Relaxed crystal structures

La31InO32Se8S16 (Cmm2), relaxed in r2SCAN:
{"group": "Cmm2", "cell": {"a": 17.07, "b": 16.227, "c": 12.972}, "sites": [["In", "2a", 0, 0, 0.0099], ["La", "4e", 0, 0.2478, 0.0004], ["La", "2b", 0, 0.5, -0.0005], ["La", "4e", 0, 0.1244, 0.5006], ["La", "4e", 0, 0.3743, 0.5002], ["La", "4d", 0.2485, 0, 0.0083], ["La", "4c", 0.25, 0.25, 0.0109], ["La", "8f", 0.2496, 0.1249, 0.5112], ["La", "4d", 0.1195, 0, 0.69], ["La", "4d", 0.3804, 0, 0.6866], ["La", "8f", 0.1201, 0.25, 0.6877], ["La", "8f", 0.1189, 0.1237, 0.1848], ["La", "8f", 0.1197, 0.3752, 0.1858], ["O", "2a", 0, 0, 0.5916], ["O", "4e", 0, 0.249, 0.592], ["O", "2b", 0, 0.5, 0.589], ["O", "4e", 0, 0.1205, 0.0884], ["O", "4e", 0, 0.3745, 0.0888], ["O", "4d", 0.2503, 0, 0.6124], ["O", "4c", 0.25, 0.25, 0.6125], ["O", "8f", 0.2495, 0.1242, 0.1112], ["O", "4d", 0.1194, 0, 0.0786], ["O", "4d", 0.3768, 0, 0.0855], ["O", "8f", 0.1228, 0.2493, 0.0864], ["O", "8f", 0.1226, 0.1249, 0.5885], ["O", "8f", 0.123, 0.3745, 0.5865], ["Se", "2a", 0, 0, 0.3127], ["Se", "4e", 0, 0.2491, 0.3106], ["Se", "2b", 0, 0.5, 0.3115], ["Se", "4e", 0, 0.1144, 0.8257], ["Se", "4e", 0, 0.3734, 0.8114], ["S", "4d", 0.1867, 0, 0.3494], ["S", "4d", 0.3132, 0, 0.3503], ["S", "8f", 0.1868, 0.2498, 0.3502], ["S", "8f", 0.188, 0.1258, 0.85], ["S", "8f", 0.1856, 0.3743, 0.8499]]}

La32O31Se8S16F (Pmm2), relaxed in r2SCAN:
{"group": "Pmm2", "cell": {"a": 17.146, "b": 16.225, "c": 12.992}, "sites": [["F", "1a", 0, 0, 0.629], ["F", "1d", 0.5, 0.5, 0.6144], ["La", "2e", 0.2488, 0, 0.0018], ["La", "4i", 0.248, 0.249, 0.0011], ["La", "2f", 0.2485, 0.5, -0.0005], ["La", "4i", 0.2432, 0.1214, 0.4947], ["La", "4i", 0.2481, 0.3741, 0.4991], ["La", "1a", 0, 0, 0.0187], ["La", "1b", 0, 0.5, 0.0131], ["La", "1c", 0.5, 0, 0.003], ["La", "1d", 0.5, 0.5, 0.007], ["La", "2g", 0, 0.2477, 0.0176], ["La", "2h", 0.5, 0.2506, 0.0062], ["La", "2g", 0, 0.1226, 0.5041], ["La", "2g", 0, 0.3746, 0.5121], ["La", "2h", 0.5, 0.1229, 0.5036], ["La", "2h", 0.5, 0.3692, 0.5049], ["La", "2e", 0.1373, 0, 0.6934], ["La", "4i", 0.1288, 0.2488, 0.6869], ["La", "2f", 0.1288, 0.5, 0.688], ["La", "2e", 0.3706, 0, 0.6814], ["La", "4i", 0.3683, 0.2475, 0.6804], ["La", "2f", 0.3616, 0.5, 0.6882], ["La", "4i", 0.1321, 0.1225, 0.195], ["La", "4i", 0.1305, 0.3748, 0.188], ["La", "4i", 0.3716, 0.1238, 0.1829], ["La", "4i", 0.3696, 0.3749, 0.1831], ["O", "2e", 0.2496, 0, 0.5912], ["O", "4i", 0.248, 0.2482, 0.5859], ["O", "2f", 0.2485, 0.5, 0.5899], ["O", "4i", 0.2493, 0.1249, 0.0901], ["O", "4i", 0.2491, 0.3751, 0.0889], ["O", "1b", 0, 0.5, 0.6143], ["O", "1c", 0.5, 0, 0.6063], ["O", "2g", 0, 0.2502, 0.6113], ["O", "2h", 0.5, 0.2493, 0.6047], ["O", "2g", 0, 0.1234, 0.1213], ["O", "2g", 0, 0.3748, 0.1148], ["O", "2h", 0.5, 0.1254, 0.1047], ["O", "2h", 0.5, 0.3756, 0.1083], ["O", "2e", 0.1266, 0, 0.0941], ["O", "4i", 0.1266, 0.2486, 0.0914], ["O", "2f", 0.1267, 0.5, 0.0875], ["O", "2e", 0.374, 0, 0.0777], ["O", "4i", 0.3728, 0.2512, 0.0823], ["O", "2f", 0.3727, 0.5, 0.0831], ["O", "4i", 0.1239, 0.1235, 0.5943], ["O", "4i", 0.1266, 0.3752, 0.5871], ["O", "4i", 0.3717, 0.1242, 0.5799], ["O", "4i", 0.374, 0.3768, 0.5834], ["Se", "2e", 0.2682, 0, 0.301], ["Se", "4i", 0.2506, 0.2504, 0.311], ["Se", "2f", 0.2504, 0.5, 0.3113], ["Se", "4i", 0.251, 0.125, 0.8116], ["Se", "4i", 0.2502, 0.3748, 0.8098], ["S", "2e", 0.099, 0, 0.3926], ["S", "4i", 0.063, 0.2503, 0.3527], ["S", "2f", 0.0629, 0.5, 0.3515], ["S", "2e", 0.4361, 0, 0.344], ["S", "4i", 0.437, 0.2505, 0.346], ["S", "2f", 0.4371, 0.5, 0.351], ["S", "4i", 0.0629, 0.124, 0.855], ["S", "4i", 0.0629, 0.3739, 0.8531], ["S", "4i", 0.4372, 0.1261, 0.8437], ["S", "4i", 0.4371, 0.3755, 0.844]]}

La32O31Se8S16F (Pmm2), no spin, relaxed in r2SCAN:
{"group": "Pmm2", "cell": {"a": 17.156, "b": 16.226, "c": 12.987}, "sites": [["O", "1a", 0, 0, 0.629], ["O", "1d", 0.5, 0.5, 0.6163], ["La", "2e", 0.2486, 0, 0.0097], ["La", "4i", 0.2479, 0.2489, 0.0093], ["La", "2f", 0.2487, 0.5, 0.0075], ["La", "4i", 0.2422, 0.1214, 0.5024], ["La", "4i", 0.249, 0.3741, 0.507], ["La", "1a", 0, 0, 0.0263], ["La", "1b", 0, 0.5, 0.0214], ["La", "1c", 0.5, 0, 0.0112], ["La", "1d", 0.5, 0.5, 0.0146], ["La", "2g", 0, 0.2482, 0.0258], ["La", "2h", 0.5, 0.25, 0.0142], ["La", "2g", 0, 0.1176, 0.5143], ["La", "2g", 0, 0.3691, 0.5179], ["La", "2h", 0.5, 0.1286, 0.5091], ["La", "2h", 0.5, 0.3752, 0.5151], ["La", "2e", 0.1279, 0, 0.6978], ["La", "4i", 0.1293, 0.249, 0.6951], ["La", "2f", 0.1384, 0.5, 0.6997], ["La", "2e", 0.3614, 0, 0.6935], ["La", "4i", 0.3685, 0.2474, 0.6882], ["La", "2f", 0.371, 0.5, 0.692], ["La", "4i", 0.132, 0.1222, 0.203], ["La", "4i", 0.1307, 0.3748, 0.1962], ["La", "4i", 0.3716, 0.1237, 0.1912], ["La", "4i", 0.3698, 0.3749, 0.1907], ["O", "2e", 0.2472, 0, 0.5988], ["O", "4i", 0.2482, 0.2482, 0.5938], ["O", "2f", 0.2508, 0.5, 0.5979], ["O", "4i", 0.2492, 0.1248, 0.0982], ["O", "4i", 0.2492, 0.3751, 0.0969], ["F", "1b", 0, 0.5, 0.6283], ["F", "1c", 0.5, 0, 0.6211], ["O", "2g", 0, 0.2517, 0.6197], ["O", "2h", 0.5, 0.2483, 0.6125], ["O", "2g", 0, 0.1235, 0.1289], ["O", "2g", 0, 0.3751, 0.1232], ["O", "2h", 0.5, 0.1251, 0.1132], ["O", "2h", 0.5, 0.3753, 0.1156], ["O", "2e", 0.1266, 0, 0.1015], ["O", "4i", 0.1266, 0.2491, 0.0995], ["O", "2f", 0.1267, 0.5, 0.0959], ["O", "2e", 0.374, 0, 0.0861], ["O", "4i", 0.3728, 0.2507, 0.0903], ["O", "2f", 0.3727, 0.5, 0.0904], ["O", "4i", 0.1251, 0.1261, 0.6005], ["O", "4i", 0.1254, 0.378, 0.5958], ["O", "4i", 0.3733, 0.1215, 0.5888], ["O", "4i", 0.3727, 0.3742, 0.5905], ["Se", "2e", 0.2693, 0, 0.3092], ["Se", "4i", 0.2506, 0.2504, 0.3189], ["Se", "2f", 0.2505, 0.5, 0.3193], ["Se", "4i", 0.2504, 0.1251, 0.8194], ["Se", "4i", 0.2508, 0.3747, 0.8178], ["S", "2e", 0.0996, 0, 0.3949], ["S", "4i", 0.0629, 0.2501, 0.3604], ["S", "2f", 0.0629, 0.5, 0.3632], ["S", "2e", 0.436, 0, 0.3561], ["S", "4i", 0.4371, 0.2511, 0.3541], ["S", "2f", 0.4371, 0.5, 0.3548], ["S", "4i", 0.0628, 0.1253, 0.8636], ["S", "4i", 0.0629, 0.3751, 0.86], ["S", "4i", 0.4372, 0.1249, 0.8509], ["S", "4i", 0.4372, 0.3743, 0.8527]]}

CaLa31O32Se8S16 (Pmm2), relaxed in r2SCAN:
{"group": "Pmm2", "cell": {"a": 17, "b": 16.291, "c": 13.051}, "sites": [["Ca", "1a", 0, 0, 0.0178], ["Ca", "1d", 0.5, 0.5, 0.0166], ["La", "2e", 0.2475, 0, -0.0003], ["La", "4i", 0.2501, 0.2513, -0.0024], ["La", "2f", 0.253, 0.5, -0.0004], ["La", "4i", 0.2477, 0.1271, 0.5044], ["La", "4i", 0.2499, 0.3752, 0.5], ["La", "1b", 0, 0.5, 0.0114], ["La", "1c", 0.5, 0, 0.0109], ["La", "2g", 0, 0.2496, 0.0086], ["La", "2h", 0.5, 0.2544, 0.0067], ["La", "2g", 0, 0.1287, 0.5142], ["La", "2g", 0, 0.3755, 0.5102], ["La", "2h", 0.5, 0.126, 0.5122], ["La", "2h", 0.5, 0.375, 0.5103], ["La", "2e", 0.1291, 0, 0.689], ["La", "4i", 0.1301, 0.2512, 0.6903], ["La", "2f", 0.1304, 0.5, 0.6864], ["La", "2e", 0.3693, 0, 0.6867], ["La", "4i", 0.37, 0.2509, 0.688], ["La", "2f", 0.3703, 0.5, 0.687], ["La", "4i", 0.1285, 0.1268, 0.1807], ["La", "4i", 0.1309, 0.3755, 0.1854], ["La", "4i", 0.371, 0.1294, 0.1815], ["La", "4i", 0.372, 0.3772, 0.1843], ["O", "2e", 0.2484, 0, 0.5897], ["O", "4i", 0.2494, 0.2505, 0.5911], ["O", "2f", 0.25, 0.5, 0.5887], ["O", "4i", 0.2505, 0.1258, 0.0875], ["O", "4i", 0.2504, 0.3749, 0.0882], ["O", "1a", 0, 0, 0.6049], ["O", "1d", 0.5, 0.5, 0.6105], ["O", "1b", 0, 0.5, 0.6106], ["O", "1c", 0.5, 0, 0.611], ["O", "2g", 0, 0.2499, 0.612], ["O", "2h", 0.5, 0.2499, 0.6121], ["O", "2g", 0, 0.1278, 0.1134], ["O", "2g", 0, 0.3751, 0.1113], ["O", "2h", 0.5, 0.1264, 0.1091], ["O", "2h", 0.5, 0.3731, 0.1121], ["O", "2e", 0.1277, 0, 0.0902], ["O", "4i", 0.1273, 0.2511, 0.0841], ["O", "2f", 0.1276, 0.5, 0.0867], ["O", "2e", 0.3725, 0, 0.09], ["O", "4i", 0.3731, 0.2505, 0.0837], ["O", "2f", 0.3732, 0.5, 0.0876], ["O", "4i", 0.125, 0.1269, 0.5915], ["O", "4i", 0.1266, 0.375, 0.587], ["O", "4i", 0.3725, 0.1252, 0.587], ["O", "4i", 0.373, 0.3747, 0.5866], ["Se", "2e", 0.2468, 0, 0.3151], ["Se", "4i", 0.25, 0.2478, 0.3121], ["Se", "2f", 0.2498, 0.5, 0.3119], ["Se", "4i", 0.2503, 0.1248, 0.8107], ["Se", "4i", 0.2496, 0.3754, 0.8105], ["S", "2e", 0.1189, 0, 0.3643], ["S", "4i", 0.0636, 0.2487, 0.3505], ["S", "2f", 0.0636, 0.5, 0.3501], ["S", "2e", 0.4373, 0, 0.3504], ["S", "4i", 0.4364, 0.2495, 0.3502], ["S", "2f", 0.4364, 0.5, 0.3514], ["S", "4i", 0.0635, 0.1233, 0.8529], ["S", "4i", 0.0635, 0.3759, 0.8504], ["S", "4i", 0.4365, 0.1246, 0.8504], ["S", "4i", 0.4366, 0.3772, 0.8501]]}

La31SnO32Se8S16 (Pmm2), relaxed in r2SCAN:
{"group": "Pmm2", "cell": {"a": 17.051, "b": 16.241, "c": 13.01}, "sites": [["Sn", "1a", 0, 0, 0.0119], ["Sn", "1d", 0.5, 0.5, 0.0114], ["La", "1b", 0, 0.5, 0.0004], ["La", "1c", 0.5, 0, -0.0028], ["La", "2g", 0, 0.2487, 0.0013], ["La", "2h", 0.5, 0.2536, -0.0014], ["La", "2g", 0, 0.1245, 0.5018], ["La", "2g", 0, 0.3745, 0.5015], ["La", "2h", 0.5, 0.1247, 0.4972], ["La", "2h", 0.5, 0.3753, 0.5004], ["La", "2e", 0.2491, 0, 0.0061], ["La", "4i", 0.2502, 0.2502, 0.0105], ["La", "2f", 0.2521, 0.5, 0.0114], ["La", "4i", 0.2498, 0.1248, 0.5111], ["La", "4i", 0.2506, 0.3754, 0.5111], ["La", "2e", 0.1205, 0, 0.6901], ["La", "4i", 0.1214, 0.2508, 0.6876], ["La", "2f", 0.1203, 0.5, 0.6875], ["La", "2e", 0.3811, 0, 0.6854], ["La", "4i", 0.3817, 0.2499, 0.6859], ["La", "2f", 0.3818, 0.5, 0.6896], ["La", "4i", 0.1197, 0.1245, 0.1858], ["La", "4i", 0.1199, 0.3752, 0.1866], ["La", "4i", 0.3808, 0.1247, 0.1839], ["La", "4i", 0.3808, 0.3756, 0.1879], ["O", "1a", 0, 0, 0.5932], ["O", "1b", 0, 0.5, 0.5902], ["O", "1c", 0.5, 0, 0.5873], ["O", "1d", 0.5, 0.5, 0.5908], ["O", "2g", 0, 0.2488, 0.5936], ["O", "2h", 0.5, 0.2486, 0.5854], ["O", "2g", 0, 0.1162, 0.0875], ["O", "2g", 0, 0.3744, 0.0893], ["O", "2h", 0.5, 0.1258, 0.0865], ["O", "2h", 0.5, 0.3771, 0.0933], ["O", "2e", 0.2495, 0, 0.6117], ["O", "4i", 0.2492, 0.25, 0.6115], ["O", "2f", 0.2496, 0.5, 0.6132], ["O", "4i", 0.2482, 0.1228, 0.1106], ["O", "4i", 0.2491, 0.3742, 0.1116], ["O", "2e", 0.1145, 0, 0.0717], ["O", "4i", 0.122, 0.2482, 0.0872], ["O", "2f", 0.1232, 0.5, 0.0867], ["O", "2e", 0.3764, 0, 0.0832], ["O", "4i", 0.3766, 0.2501, 0.0855], ["O", "2f", 0.3758, 0.5, 0.0933], ["O", "4i", 0.1221, 0.1249, 0.59], ["O", "4i", 0.1228, 0.3747, 0.5876], ["O", "4i", 0.3766, 0.1244, 0.5845], ["O", "4i", 0.3766, 0.3753, 0.586], ["Se", "1a", 0, 0, 0.3124], ["Se", "1b", 0, 0.5, 0.3125], ["Se", "1c", 0.5, 0, 0.3077], ["Se", "1d", 0.5, 0.5, 0.3147], ["Se", "2g", 0, 0.2481, 0.3103], ["Se", "2h", 0.5, 0.2494, 0.3102], ["Se", "2g", 0, 0.1097, 0.8342], ["Se", "2g", 0, 0.3723, 0.8131], ["Se", "2h", 0.5, 0.1241, 0.8099], ["Se", "2h", 0.5, 0.3677, 0.803], ["S", "2e", 0.1867, 0, 0.3478], ["S", "4i", 0.1861, 0.2493, 0.35], ["S", "2f", 0.1864, 0.5, 0.3507], ["S", "2e", 0.3132, 0, 0.3489], ["S", "4i", 0.3128, 0.2491, 0.3501], ["S", "2f", 0.3131, 0.5, 0.3519], ["S", "4i", 0.1882, 0.1258, 0.85], ["S", "4i", 0.1867, 0.375, 0.8511], ["S", "4i", 0.3146, 0.1258, 0.8491], ["S", "4i", 0.3133, 0.3739, 0.8501]]}

La31SnO32Se8S16 (Pmm2), relaxed in r2SCAN:
{"group": "Pmm2", "cell": {"a": 17.038, "b": 16.254, "c": 13.026}, "sites": [["Sn", "1a", 0, 0, 0.0561], ["Sn", "1d", 0.5, 0.5, 0.0235], ["La", "2e", 0.248, 0, -0.0037], ["La", "4i", 0.2498, 0.2504, -0.0009], ["La", "2f", 0.2527, 0.5, 0.0003], ["La", "4i", 0.2495, 0.125, 0.5011], ["La", "4i", 0.2499, 0.3753, 0.5016], ["La", "1b", 0, 0.5, 0.0102], ["La", "1c", 0.5, 0, 0.0071], ["La", "2g", 0, 0.2489, 0.0091], ["La", "2h", 0.5, 0.2529, 0.0079], ["La", "2g", 0, 0.1249, 0.5123], ["La", "2g", 0, 0.3753, 0.5127], ["La", "2h", 0.5, 0.1248, 0.5094], ["La", "2h", 0.5, 0.375, 0.5109], ["La", "2e", 0.1296, 0, 0.6896], ["La", "4i", 0.1302, 0.2494, 0.6886], ["La", "2f", 0.1307, 0.5, 0.6884], ["La", "2e", 0.3699, 0, 0.686], ["La", "4i", 0.3703, 0.2499, 0.6864], ["La", "2f", 0.3709, 0.5, 0.6891], ["La", "4i", 0.1342, 0.1282, 0.1915], ["La", "4i", 0.1302, 0.3759, 0.1863], ["La", "4i", 0.3706, 0.1249, 0.1834], ["La", "4i", 0.3703, 0.3755, 0.1871], ["O", "2e", 0.2492, 0, 0.5898], ["O", "4i", 0.2493, 0.2497, 0.5896], ["O", "2f", 0.25, 0.5, 0.5912], ["O", "4i", 0.2478, 0.1235, 0.0886], ["O", "4i", 0.2493, 0.3744, 0.0889], ["O", "1a", 0, 0, 0.6121], ["O", "1d", 0.5, 0.5, 0.612], ["O", "1b", 0, 0.5, 0.6132], ["O", "1c", 0.5, 0, 0.6103], ["O", "2g", 0, 0.2497, 0.6126], ["O", "2h", 0.5, 0.2491, 0.6092], ["O", "2g", 0, 0.1158, 0.1156], ["O", "2g", 0, 0.3743, 0.1105], ["O", "2h", 0.5, 0.1247, 0.1095], ["O", "2h", 0.5, 0.3756, 0.1152], ["O", "2e", 0.1169, 0, 0.0817], ["O", "4i", 0.1254, 0.2482, 0.0886], ["O", "2f", 0.1273, 0.5, 0.0863], ["O", "2e", 0.3713, 0, 0.082], ["O", "4i", 0.3724, 0.2495, 0.0847], ["O", "2f", 0.3724, 0.5, 0.093], ["O", "4i", 0.1264, 0.1247, 0.5881], ["O", "4i", 0.1266, 0.375, 0.5883], ["O", "4i", 0.3728, 0.1243, 0.5851], ["O", "4i", 0.3729, 0.3751, 0.5863], ["Se", "2e", 0.2489, 0, 0.3086], ["Se", "4i", 0.2498, 0.2494, 0.3113], ["Se", "2f", 0.2491, 0.5, 0.3125], ["Se", "4i", 0.2509, 0.1249, 0.8113], ["Se", "4i", 0.2491, 0.3746, 0.8119], ["S", "2e", 0.0634, 0, 0.3486], ["S", "4i", 0.0634, 0.2501, 0.3506], ["S", "2f", 0.0635, 0.5, 0.3508], ["S", "2e", 0.4368, 0, 0.3471], ["S", "4i", 0.4368, 0.2492, 0.3491], ["S", "2f", 0.4367, 0.5, 0.3516], ["S", "4i", 0.0634, 0.1225, 0.8556], ["S", "4i", 0.0635, 0.374, 0.8521], ["S", "4i", 0.4367, 0.1244, 0.8495], ["S", "4i", 0.4371, 0.3698, 0.845]]}

PbLa31O32Se8S16 (Pmm2), relaxed in r2SCAN:
{"group": "Pmm2", "cell": {"a": 17.074, "b": 16.259, "c": 13.017}, "sites": [["Pb", "1a", 0, 0, 0.0024], ["Pb", "1d", 0.5, 0.5, -0.0004], ["La", "1b", 0, 0.5, 0.0011], ["La", "1c", 0.5, 0, -0.0016], ["La", "2g", 0, 0.2498, 0.002], ["La", "2h", 0.5, 0.2522, -0.0006], ["La", "2g", 0, 0.1246, 0.5015], ["La", "2g", 0, 0.3746, 0.5014], ["La", "2h", 0.5, 0.1249, 0.498], ["La", "2h", 0.5, 0.3752, 0.4998], ["La", "2e", 0.2498, 0, 0.0077], ["La", "4i", 0.25, 0.2501, 0.011], ["La", "2f", 0.251, 0.5, 0.0115], ["La", "4i", 0.2501, 0.1251, 0.5107], ["La", "4i", 0.2507, 0.3754, 0.5105], ["La", "2e", 0.1213, 0, 0.688], ["La", "4i", 0.1217, 0.2511, 0.6867], ["La", "2f", 0.1204, 0.5, 0.687], ["La", "2e", 0.3812, 0, 0.6854], ["La", "4i", 0.3814, 0.2501, 0.6859], ["La", "2f", 0.3814, 0.5, 0.688], ["La", "4i", 0.1198, 0.1245, 0.1861], ["La", "4i", 0.1201, 0.3751, 0.1871], ["La", "4i", 0.3807, 0.1249, 0.1848], ["La", "4i", 0.3811, 0.3758, 0.1865], ["O", "1a", 0, 0, 0.5926], ["O", "1b", 0, 0.5, 0.5902], ["O", "1c", 0.5, 0, 0.5877], ["O", "1d", 0.5, 0.5, 0.5899], ["O", "2g", 0, 0.2489, 0.5934], ["O", "2h", 0.5, 0.2492, 0.5869], ["O", "2g", 0, 0.1205, 0.0891], ["O", "2g", 0, 0.3747, 0.09], ["O", "2h", 0.5, 0.1253, 0.0877], ["O", "2h", 0.5, 0.3726, 0.0942], ["O", "2e", 0.2498, 0, 0.6111], ["O", "4i", 0.2495, 0.2501, 0.6113], ["O", "2f", 0.2497, 0.5, 0.6125], ["O", "4i", 0.2487, 0.1234, 0.111], ["O", "4i", 0.2486, 0.3739, 0.1114], ["O", "2e", 0.119, 0, 0.0774], ["O", "4i", 0.1222, 0.2488, 0.0874], ["O", "2f", 0.1227, 0.5, 0.0874], ["O", "2e", 0.3767, 0, 0.0843], ["O", "4i", 0.3762, 0.2493, 0.0856], ["O", "2f", 0.3727, 0.5, 0.093], ["O", "4i", 0.1225, 0.125, 0.5892], ["O", "4i", 0.1229, 0.3748, 0.587], ["O", "4i", 0.3767, 0.1247, 0.585], ["O", "4i", 0.3767, 0.3752, 0.5859], ["Se", "1a", 0, 0, 0.3131], ["Se", "1b", 0, 0.5, 0.3131], ["Se", "1c", 0.5, 0, 0.3092], ["Se", "1d", 0.5, 0.5, 0.3139], ["Se", "2g", 0, 0.2486, 0.3112], ["Se", "2h", 0.5, 0.249, 0.3114], ["Se", "2g", 0, 0.1141, 0.8271], ["Se", "2g", 0, 0.3726, 0.8126], ["Se", "2h", 0.5, 0.1241, 0.8099], ["Se", "2h", 0.5, 0.3701, 0.8052], ["S", "2e", 0.1868, 0, 0.3487], ["S", "4i", 0.1865, 0.2495, 0.3504], ["S", "2f", 0.1869, 0.5, 0.3508], ["S", "2e", 0.3132, 0, 0.3495], ["S", "4i", 0.313, 0.2495, 0.3503], ["S", "2f", 0.3135, 0.5, 0.3519], ["S", "4i", 0.1882, 0.1256, 0.8495], ["S", "4i", 0.1866, 0.3749, 0.8503], ["S", "4i", 0.3143, 0.1255, 0.8491], ["S", "4i", 0.313, 0.3743, 0.8498]]}

La31SnO32Se8S16 (Cmm2), relaxed in r2SCAN:
{"group": "Cmm2", "cell": {"a": 17.053, "b": 16.241, "c": 26.021}, "sites": [["Sn", "2a", 0, 0, 0.006], ["Sn", "2a", 0, 0, 0.506], ["La", "4e", 0, 0.2487, 0.0006], ["La", "2b", 0, 0.5, -0.0005], ["La", "4e", 0, 0.1243, 0.7508], ["La", "4e", 0, 0.3743, 0.7502], ["La", "4d", 0.2488, 0, 0.0035], ["La", "4c", 0.25, 0.25, 0.0053], ["La", "8f", 0.2496, 0.1247, 0.7556], ["La", "4d", 0.1203, 0, 0.8451], ["La", "4d", 0.3803, 0, 0.8433], ["La", "8f", 0.1208, 0.2507, 0.8437], ["La", "8f", 0.1194, 0.1247, 0.093], ["La", "8f", 0.1198, 0.3757, 0.0928], ["La", "4e", 0, 0.2462, 0.4994], ["La", "2b", 0, 0.5, 0.4993], ["La", "4e", 0, 0.1248, 0.2504], ["La", "4e", 0, 0.3755, 0.2492], ["La", "4d", 0.2481, 0, 0.5054], ["La", "4c", 0.25, 0.25, 0.5051], ["La", "8f", 0.2496, 0.1248, 0.2556], ["La", "4d", 0.1183, 0, 0.3447], ["La", "4d", 0.3805, 0, 0.3432], ["La", "8f", 0.1188, 0.2503, 0.3431], ["La", "8f", 0.1196, 0.1243, 0.5939], ["La", "8f", 0.1193, 0.3747, 0.5924], ["O", "2a", 0, 0, 0.7974], ["O", "4e", 0, 0.2489, 0.7973], ["O", "2b", 0, 0.5, 0.7952], ["O", "4e", 0, 0.1164, 0.0433], ["O", "4e", 0, 0.3746, 0.0439], ["O", "4d", 0.2505, 0, 0.8069], ["O", "4c", 0.25, 0.25, 0.8067], ["O", "8f", 0.2486, 0.1233, 0.0552], ["O", "4d", 0.1146, 0, 0.0357], ["O", "4d", 0.3764, 0, 0.0419], ["O", "8f", 0.1228, 0.249, 0.043], ["O", "8f", 0.1225, 0.1249, 0.7954], ["O", "8f", 0.1231, 0.3746, 0.7938], ["O", "2a", 0, 0, 0.2946], ["O", "4e", 0, 0.2514, 0.2922], ["O", "2b", 0, 0.5, 0.2937], ["O", "4e", 0, 0.1226, 0.5473], ["O", "4e", 0, 0.3739, 0.5439], ["O", "4d", 0.2494, 0, 0.3056], ["O", "4c", 0.25, 0.25, 0.3048], ["O", "8f", 0.2505, 0.1253, 0.5559], ["O", "4d", 0.1241, 0, 0.547], ["O", "4d", 0.3768, 0, 0.543], ["O", "8f", 0.1226, 0.2492, 0.5433], ["O", "8f", 0.1232, 0.1247, 0.2925], ["O", "8f", 0.123, 0.3758, 0.2923], ["Se", "2a", 0, 0, 0.1547], ["Se", "4e", 0, 0.2483, 0.1528], ["Se", "2b", 0, 0.5, 0.1536], ["Se", "4e", 0, 0.1098, 0.9171], ["Se", "4e", 0, 0.3723, 0.9065], ["Se", "2a", 0, 0, 0.6589], ["Se", "4e", 0, 0.2502, 0.6574], ["Se", "2b", 0, 0.5, 0.6565], ["Se", "4e", 0, 0.1321, 0.4011], ["Se", "4e", 0, 0.3759, 0.4051], ["S", "4d", 0.1871, 0, 0.1726], ["S", "4d", 0.3134, 0, 0.1736], ["S", "8f", 0.1868, 0.2499, 0.1735], ["S", "8f", 0.188, 0.1258, 0.9255], ["S", "8f", 0.1856, 0.3742, 0.9253], ["S", "4d", 0.1864, 0, 0.6772], ["S", "4d", 0.3133, 0, 0.6762], ["S", "8f", 0.1866, 0.2504, 0.6766], ["S", "8f", 0.1868, 0.126, 0.4246], ["S", "8f", 0.1865, 0.3751, 0.4249]]}
